Relaxed structures from a DFT study of an O vacancy near the interface of SiO2 on Si0.75Ge0.25(001) strained to Si

They can include metastable forms and reference structures, such as a clean host or a free molecule. Learned potentials proposed many of the starting structures, and made any amorphous part.

A periodic cell (Ge40H12O137Si226), relaxed in HSE06:
415
Lattice="10.8886 10.8886 0 -10.8886 10.8886 0 0.5327 0.1803 30.2467" pbc="T T T"
O 2.83 8.21 0.145
H 1.978 13.46 0.056
O -8.065 8.193 0.171
O -2.553 2.724 0.267
O -2.552 13.594 0.264
Si 1.67 7.12 0.588
Si -6.949 9.32 0.64
Si 3.934 9.347 0.617
Si -6.478 15.02 0.64
Si 4.458 14.989 0.633
Si 1.673 17.975 0.597
Si 1.287 1.277 0.714
Si -3.381 7.456 0.711
Si -1.692 9.248 0.665
Si 1.283 12.342 0.696
Si -1.436 3.797 0.837
Si -3.644 12.463 0.773
Si 7.27 12.456 0.77
Si -3.439 18.278 0.772
Si -1.729 19.995 0.751
Si -1.459 14.675 0.876
Si 2.826 5.441 1.848
Si 2.84 16.289 1.833
Si -2.558 5.569 1.935
Si -5.278 8.213 1.922
Si 5.578 8.23 1.941
Si 0.097 8.257 1.92
Si 2.775 10.959 1.917
Si -8.067 10.922 1.981
Si -2.585 16.424 1.985
Si 0.104 19.082 1.966
Si -2.595 10.876 2.111
Si 8.314 10.854 2.098
Si -5.215 13.664 2.057
Si 5.707 13.654 2.069
Si 0.063 2.624 2.174
Si 0.018 13.518 2.237
Si -6.664 6.778 3.235
Si 1.516 4.086 3.307
Si 4.207 6.801 3.255
Si -1.184 6.851 3.337
Si -9.416 9.547 3.342
Si 1.47 9.578 3.319
Si -6.68 12.298 3.322
Si 4.192 12.302 3.293
Si 1.513 14.974 3.322
Si -3.87 4.179 3.379
Si -4.027 9.556 3.4
Si 6.861 9.565 3.401
Si -3.9 15.043 3.403
Si -1.19 17.701 3.376
Si 9.627 12.184 3.514
Si -1.294 12.179 3.553
Si -8.005 8.17 4.643
Si 2.868 8.196 4.643
Ge 0.145 5.442 4.725
Ge -5.343 5.459 4.731
Si -2.585 8.199 4.705
Si -8.012 13.659 4.71
Si 2.878 13.655 4.708
Ge -5.359 16.355 4.739
Si -2.591 19.086 4.708
Si -2.567 2.777 4.766
Ge 0.128 10.827 4.837
Ge -5.375 10.922 4.776
Ge 5.499 10.929 4.761
Si -2.593 13.66 4.8
Ge 0.148 16.313 4.757
Ge 0.131 21.716 4.832
Ge -3.938 6.848 6.138
Ge 1.536 6.848 6.115
Si -6.726 9.507 6.123
Si 4.159 9.518 6.124
Ge -9.367 12.29 6.146
Ge 1.521 12.291 6.148
Si -6.697 14.981 6.148
Si 4.2 14.977 6.141
Ge -3.944 17.737 6.143
Ge 1.544 17.729 6.125
Si -1.213 4.083 6.154
Si -1.273 9.486 6.186
Ge -3.969 12.303 6.184
Ge 6.926 12.315 6.151
Si -1.22 14.961 6.174
Si -1.275 20.378 6.18
Si 0.126 2.744 7.543
Si -2.576 5.435 7.51
Si 2.869 5.458 7.531
Si -5.343 8.205 7.519
Si 0.115 8.161 7.526
Si 5.54 8.21 7.518
Si -8.036 10.875 7.522
Si -2.593 10.89 7.542
Si 2.851 10.879 7.526
Si 8.29 10.898 7.528
Si -5.349 13.659 7.548
Si 5.55 13.658 7.539
Si -2.58 16.326 7.517
Si 2.877 16.338 7.533
Si 0.117 19.053 7.521
Si 0.125 13.624 7.554
Si 1.516 4.077 8.882
Si -1.237 6.799 8.872
Si 4.2 6.844 8.897
Si -3.968 9.538 8.887
Si 1.483 9.517 8.875
Si 6.919 9.545 8.88
Si -6.707 12.278 8.862
Si -1.253 12.268 8.908
Si 4.187 12.28 8.858
Si 9.632 12.275 8.896
Si -3.935 14.976 8.889
Si 1.52 14.963 8.884
Si 6.957 14.976 8.885
Si -1.236 17.692 8.87
Si 4.205 17.729 8.898
Si 1.483 20.407 8.873
Si -2.594 8.164 10.215
Si -2.594 19.058 10.211
Ge 0.118 5.413 10.263
Si 2.845 8.204 10.272
Ge -5.36 10.92 10.26
Ge 0.109 10.865 10.28
Ge 5.528 10.921 10.26
Si -8.011 13.631 10.263
Si -2.593 13.638 10.289
Si 2.883 13.63 10.264
Si 8.296 13.639 10.287
Ge -5.314 16.338 10.273
Ge 0.12 16.303 10.26
Ge 5.579 16.335 10.274
Si 2.847 19.092 10.269
Ge 0.107 21.76 10.271
Si -1.288 9.478 11.631
Si 9.601 9.483 11.627
Si -1.234 4.07 11.689
Ge -3.914 6.833 11.69
Ge 1.511 6.796 11.678
Ge 6.974 6.837 11.685
Si -6.726 9.575 11.665
Si 4.163 9.575 11.667
Ge -9.36 12.26 11.666
Ge -3.999 12.308 11.705
Ge 1.534 12.259 11.668
Ge 6.889 12.31 11.705
Si -6.668 14.962 11.673
Si -1.233 14.96 11.686
Si 4.224 14.962 11.677
Ge 1.514 17.685 11.675
Si 0.144 2.72 13.032
Si 0.044 8.116 13.009
Si -5.343 8.24 12.983
Si 5.546 8.239 12.984
Si -2.658 10.819 12.98
Si 8.23 10.821 12.979
Si 0.146 13.61 13.029
Si 0.048 19.008 13.003
Si -2.556 5.429 13.086
Si 2.916 5.426 13.061
Si -8.032 10.905 13.122
Si 2.857 10.904 13.125
Si -2.556 16.321 13.081
Si 2.917 16.316 13.062
Si -5.363 13.68 13.156
Si 5.526 13.678 13.161
Si -1.275 12.179 14.236
Si 9.612 12.178 14.239
Si 1.424 9.44 14.314
Si 1.427 20.329 14.314
Si 1.555 4.047 14.39
Si 4.263 6.887 14.361
Si -4.014 9.524 14.412
Si 6.875 9.525 14.411
Si 1.554 14.936 14.389
Si 4.262 17.78 14.361
Si -1.252 6.803 14.486
Si -6.717 12.311 14.549
Si -3.915 15.025 14.486
Si 6.975 15.024 14.492
Si -1.249 17.696 14.478
Si 4.17 12.307 14.555
Si 0.005 10.757 15.584
Si 10.897 10.758 15.583
Si 2.807 8.158 15.698
Si -2.516 13.537 15.674
Si 8.373 13.534 15.682
Si 2.814 19.054 15.704
Ge 0.202 5.406 15.787
Ge -5.123 5.748 15.835
Ge 5.769 5.745 15.836
Si -2.641 8.209 15.799
Si 8.254 8.213 15.793
Ge 0.204 16.303 15.782
Si 3.011 2.97 15.94
Ge -5.312 10.917 15.887
Ge 5.574 10.91 15.891
Si 3.002 13.854 15.943
O 1.059 0.886 16.319
O 1.05 11.77 16.331
Si -0.822 14.519 16.947
Si -0.817 3.62 16.957
Si 4.201 4.602 17.075
Si 1.806 6.569 17.101
Si -6.919 9.619 17.102
Si 3.964 9.603 17.098
Si -1.49 9.752 17.071
Si 9.405 9.752 17.072
Si 7.293 12.05 17.13
Si -3.594 12.056 17.126
Si 4.197 15.489 17.066
Si 1.81 17.461 17.1
O 2.307 2.632 17.439
O 2.294 13.52 17.443
Si 0.801 2.016 17.45
Ge -3.965 7.178 17.513
Ge 6.937 7.175 17.505
Si 0.786 12.909 17.452
O 3.019 5.605 17.632
O -2.527 10.91 17.621
O 8.366 10.908 17.624
O 3.018 16.492 17.629
H 3.032 10.534 17.788
H -7.856 10.552 17.783
H -1.262 4.011 18.306
O -5.877 14.872 18.344
H -1.274 14.907 18.294
O 5.013 14.867 18.328
O 1.083 7.21 18.408
O -0.909 8.959 18.384
O -4.091 12.914 18.42
O 6.796 12.907 18.424
O 1.09 18.101 18.41
O -0.905 19.845 18.383
Si -5.55 8.577 18.64
Si 5.344 8.562 18.626
O 0.314 1.252 18.788
O 0.271 12.157 18.788
O -3.351 4.471 19.143
Si -0.267 7.679 19.147
Si -4.579 14.295 19.103
Si 6.308 14.295 19.093
Si -0.263 18.564 19.146
O -1.309 6.426 19.196
O -3.353 15.363 19.154
O -1.3 17.309 19.186
Si -2.883 6.017 19.39
Si -2.875 16.908 19.39
O -4.94 9.852 19.497
O 5.934 9.86 19.459
O 4.788 7.535 19.787
O -6.144 7.55 19.782
Si 0.039 1.263 20.375
Si 0.017 12.157 20.379
O 0.159 8.165 20.627
O -5.05 13.985 20.599
O 5.823 13.999 20.588
O 0.154 19.045 20.63
O 9.34 12.108 20.743
O -1.561 12.096 20.787
O 0.692 2.618 20.926
O 0.661 13.518 20.923
O -3.136 6.291 20.983
Si -5.23 10.403 20.998
Si 5.638 10.426 20.951
O -10.199 10.789 20.979
O 0.697 10.8 20.961
O 4.628 11.681 20.999
O -3.116 17.196 20.982
O -6.227 11.668 21.055
O -7.612 13.852 21.293
O 3.245 13.87 21.25
Si -6.315 7.667 21.392
Si 4.605 7.679 21.395
Si -6.153 13.225 21.492
Si 4.701 13.234 21.453
Si 0.052 9.453 21.593
O -3.837 10.896 21.625
O 7.03 10.945 21.556
Si 0.018 20.334 21.592
O 1.625 4.975 21.668
O 3.085 7.268 21.749
O 1.589 15.867 21.674
Si 1.8 3.355 21.829
O -5.933 9.188 21.816
O 4.957 9.215 21.791
O 9.322 9.718 21.803
Si 8.589 11.158 21.832
Si 1.778 14.248 21.819
O 3.055 18.153 21.758
O -1.525 9.718 21.864
Si -2.281 11.145 21.896
O -5.356 6.657 22.198
O 5.58 6.706 22.23
Si -3.865 6.09 22.421
Si -3.827 16.99 22.428
Si 2.363 6.086 22.581
Si 2.333 16.971 22.59
O -3.908 4.538 22.9
O -3.88 15.432 22.881
O 0.798 9.166 22.985
O -5.628 13.405 23.014
O 5.207 13.402 22.98
O 0.715 20.048 23.007
O 1.524 2.836 23.328
O 8.748 11.816 23.289
O 1.523 13.707 23.315
O 3.504 5.266 23.38
O -2.115 11.81 23.353
O 3.457 16.134 23.396
O -3.17 6.952 23.602
O -3.1 17.805 23.623
O 1.366 6.717 23.675
O 1.345 17.608 23.685
Si 6.192 14.356 23.838
Si -4.646 14.38 23.856
H 1.977 3.241 24.072
H 1.964 14.114 24.066
Si 0.671 8.085 24.174
Si 0.664 18.973 24.205
O -0.863 7.761 24.473
O -0.838 18.621 24.605
Si 8.1 12.064 24.736
O -3.633 13.449 24.706
O 7.187 13.397 24.67
Si -2.784 12.071 24.793
Si 3.948 5.115 24.913
Si -2.294 7.229 24.932
O -5.524 15.24 24.911
O 5.312 15.189 24.91
Si 3.903 15.963 24.926
Si -2.271 18.043 24.993
O 7.239 10.749 25.175
O -3.739 10.803 25.172
O 1.348 8.668 25.498
O 1.41 19.583 25.48
O 2.773 4.194 25.556
O 4.057 6.563 25.604
O 2.725 15.046 25.58
O 4.046 17.407 25.618
O 9.328 12.339 25.747
O -2.138 5.832 25.75
O -2.118 16.621 25.778
O 7.937 8.284 25.945
O -2.931 8.376 25.894
O -1.587 12.227 25.88
O -5.454 8.798 25.962
O 5.442 8.83 25.984
H 2.889 10.615 26.007
Si -4.021 9.547 26.163
Si 6.907 9.514 26.18
H -8.004 10.63 26.155
O 0.767 2.696 26.394
O 0.785 13.466 26.513
Si 2.147 9.51 26.622
Si -6.35 7.64 26.676
Si 4.529 7.676 26.682
Si -8.719 9.462 26.677
Si -0.725 2.243 26.869
Si 2.044 3.568 26.853
Si 2.048 14.398 26.901
Si -0.699 12.963 27.029
O -1.517 3.623 27.211
Si -1.897 5.202 27.22
O -7.645 8.39 27.293
O 3.223 8.445 27.27
O -1.493 14.394 27.311
Si -1.896 15.978 27.256
O -7.774 13.507 27.594
O 3.172 13.494 27.618
O 1.081 10.14 27.678
O -3.985 10.18 27.664
O 6.961 10.156 27.675
O -5.619 15.06 27.663
O 5.331 15.053 27.652
O 1.638 4.788 27.817
O -5.48 6.841 27.793
O 5.393 6.848 27.792
O 1.097 20.855 27.782
O -0.685 6.041 27.922
O 5.445 12.338 27.933
O 1.637 15.617 27.864
O -5.511 12.36 27.995
O -3.287 16.203 28.049
O -0.701 16.846 27.956
O -3.26 5.387 28.057
O 10.353 12.081 28.094
Si 4.642 13.704 28.243
Si -6.325 13.727 28.267
Si -4.864 16.341 28.335
Si 6.049 16.345 28.34
Si 0.099 11.091 28.584
Si -4.738 11.136 28.733
Si 6.192 11.126 28.717
Si 0.596 5.543 28.785
Si 11.027 10.777 28.798
Si 0.594 16.389 28.819
O 9.927 9.755 29.42
O -0.908 10.068 29.39
O 1.402 6.742 29.506
H -3.164 7.372 29.537
O 5.117 10.23 29.533
O 1.398 17.608 29.513
O -5.793 10.226 29.555
H -3.174 18.201 29.585
O -3.659 11.834 29.708
O 0.99 11.771 29.75
O 7.242 11.834 29.711
O -6.481 14.037 29.849
O 4.546 13.976 29.833
O 0.037 4.478 29.852
O 0.052 15.35 29.919
O -5.104 16.259 29.942
O 5.804 16.258 29.944
H 2.375 2.392 29.984
O -9.932 11.25 30.103
